Relaxed structures: Fm-3m NaBr(100) on P3121 BaZnO2(01-12)

4 cells of NaBr(100) on 1 of BaZnO2(01-12), with [001] along [2-1-10]; the film is strained by +3.3% and −0.5% in the plane and −0.3% along its normal. The learned potential PET-MAD placed the film on the substrate, for up to three pairs of terminations. DFT then relaxed up to 6 Å on each side of the interface, with the rest of the substrate held and the rest of the film rigid, and the same atoms of each slab alone.

The interface (21 Ba, 28 Br, 28 Na, 42 O and 21 Zn atoms), relaxed in r2SCAN+rVV10:
140
Lattice="5.8628 0 0 0 12.1664 0 0 0 51.84" pbc="T T F"
O 5.494 4.646 6.713
O 2.184 8.601 7.034
Ba 0.951 2.705 7.501
Ba 0.938 6.504 7.612
O 4.271 2.102 7.802
Zn 3.776 8.876 7.793
Ba 0.9 10.531 7.843
Zn 4.161 4.153 7.879
Zn 3.622 0.426 8.027
O 4.136 10.837 7.996
O 2.493 4.559 8.7
O 5.131 8.227 8.88
O 1.939 0.644 9.083
O 5.36 4.191 9.72
Zn 1.229 4.691 10.276
O 1.283 10.137 10.414
Ba 3.809 2.365 10.519
Ba 3.975 6.27 10.507
Zn 0.51 8.388 10.483
O 1.332 6.688 10.619
Ba 3.903 10.457 10.64
Zn 1.193 12.135 10.713
O 5.353 0.359 11.482
O 2.119 3.97 11.818
O 5.044 8.648 12.016
O 2.423 0.03 12.35
Zn 4.147 0.458 13.073
O 4.259 5.894 13.166
Ba 1.014 2.089 13.335
Zn 3.432 4.169 13.3
Ba 1.014 6.25 13.265
Ba 0.904 10.252 13.3
O 4.259 2.444 13.434
Zn 4.147 7.881 13.527
O 2.423 8.308 14.249
O 5.044 11.857 14.584
O 2.112 4.41 14.812
O 5.354 7.959 15.147
Zn 1.215 8.387 15.869
O 1.328 1.656 15.963
Ba 3.945 2.012 16.061
Ba 3.836 6.015 16.096
Ba 3.945 10.017 16.131
Zn 0.501 12.098 16.096
O 1.328 10.373 16.23
Zn 1.215 3.643 16.323
O 5.354 4.071 17.046
O 2.112 7.619 17.38
O 5.044 0.172 17.609
O 2.423 3.721 17.944
Zn 4.147 4.149 18.666
O 4.259 9.585 18.759
Ba 0.904 1.777 18.893
Ba 1.014 5.78 18.928
Zn 3.432 7.86 18.893
Ba 1.014 9.941 18.858
O 4.259 6.135 19.026
Zn 4.147 11.572 19.12
O 2.423 11.999 19.842
O 5.044 3.382 20.177
O 2.119 8.084 20.368
O 5.351 11.65 20.738
Zn 1.198 12.097 21.473
Ba 3.946 1.552 21.628
O 1.296 5.388 21.55
O 1.348 1.925 21.74
Zn 0.518 3.649 21.666
Ba 3.961 5.785 21.707
Ba 3.701 9.716 21.681
Zn 1.146 7.374 21.861
O 5.324 7.982 22.479
O 2.008 11.45 23.098
O 5.176 3.762 23.269
O 2.422 7.482 23.414
O 4.311 1.079 24.251
Ba 1.037 1.547 24.349
Zn 3.975 7.841 24.412
Zn 3.557 11.568 24.412
Ba 0.99 5.494 24.482
Ba 0.83 9.334 24.513
Zn 4.008 3.052 24.552
O 3.687 9.804 24.884
O 2.363 3.491 25.163
O 5.408 7.273 25.396
Br 5.444 3.493 27.186
Na 3.145 9.693 27.227
Br 2.515 0.512 27.322
Na 2.546 3.67 27.379
Br 2.484 6.747 27.435
Na 5.398 6.943 27.539
Na 5.38 0.618 27.681
Br 0.05 9.964 27.679
Br 2.589 3.639 30.326
Na 2.584 0.576 30.382
Na 5.52 3.688 30.36
Na 2.588 6.727 30.37
Br 5.523 6.677 30.414
Br 2.745 9.751 30.398
Br 5.524 0.69 30.471
Na 5.664 9.748 30.49
Br 2.629 0.626 33.343
Na 5.56 0.626 33.343
Na 2.629 3.668 33.343
Br 5.56 3.668 33.343
Br 2.629 6.709 33.343
Na 5.56 6.709 33.343
Na 2.629 9.751 33.343
Br 5.56 9.751 33.343
Na 2.629 0.626 36.279
Br 5.56 0.626 36.279
Br 2.629 3.668 36.279
Na 5.56 3.668 36.279
Na 2.629 6.709 36.279
Br 5.56 6.709 36.279
Br 2.629 9.751 36.279
Na 5.56 9.751 36.279
Br 2.629 0.626 39.215
Na 5.56 0.626 39.215
Na 2.629 3.668 39.215
Br 5.56 3.668 39.215
Br 2.629 6.709 39.215
Na 5.56 6.709 39.215
Na 2.629 9.751 39.215
Br 5.56 9.751 39.215
Br 5.564 0.624 42.137
Br 2.632 3.666 42.137
Br 5.564 6.707 42.137
Br 2.632 9.749 42.137
Na 2.641 0.632 42.172
Na 5.572 3.674 42.172
Na 2.641 6.715 42.172
Na 5.572 9.757 42.172
Na 5.565 0.626 45.023
Na 2.634 3.668 45.023
Na 5.565 6.709 45.023
Na 2.634 9.751 45.023
Br 2.633 0.623 45.148
Br 5.564 3.664 45.148
Br 2.633 6.706 45.148
Br 5.564 9.748 45.148

The strained slab of Fm-3m NaBr(100) alone (28 Br and 28 Na atoms), relaxed in r2SCAN+rVV10:
56
Lattice="5.8628 0 0 0 12.1664 0 0 0 32" pbc="T T F"
Br 2.631 0.628 7.136
Br 5.563 3.671 7.133
Br 2.631 6.71 7.14
Br 5.562 9.745 7.131
Na 5.56 0.636 7.258
Na 2.631 3.671 7.263
Na 5.558 6.721 7.261
Na 2.631 9.745 7.265
Na 2.632 0.624 10.1
Br 5.561 0.622 10.139
Br 2.63 3.667 10.141
Na 5.562 3.667 10.1
Na 2.633 6.704 10.103
Br 5.562 6.712 10.143
Br 2.631 9.75 10.142
Na 5.564 9.748 10.103
Br 2.627 0.625 13.064
Na 5.559 0.625 13.064
Na 2.627 3.667 13.064
Br 5.559 3.667 13.064
Br 2.627 6.708 13.064
Na 5.559 6.708 13.064
Na 2.627 9.75 13.064
Br 5.559 9.75 13.064
Na 2.627 0.625 16
Br 5.559 0.625 16
Br 2.627 3.667 16
Na 5.559 3.667 16
Na 2.627 6.708 16
Br 5.559 6.708 16
Br 2.627 9.75 16
Na 5.559 9.75 16
Br 2.627 0.625 18.936
Na 5.559 0.625 18.936
Na 2.627 3.667 18.936
Br 5.559 3.667 18.936
Br 2.627 6.708 18.936
Na 5.559 6.708 18.936
Na 2.627 9.75 18.936
Br 5.559 9.75 18.936
Na 2.639 0.631 21.893
Br 5.562 0.623 21.858
Br 2.631 3.665 21.858
Na 5.571 3.673 21.893
Na 2.639 6.714 21.893
Br 5.562 6.706 21.858
Br 2.631 9.748 21.858
Na 5.571 9.756 21.893
Na 5.564 0.625 24.744
Na 2.632 3.667 24.744
Na 5.564 6.708 24.744
Na 2.632 9.75 24.744
Br 2.632 0.622 24.869
Br 5.563 3.663 24.869
Br 2.632 6.705 24.869
Br 5.563 9.747 24.869
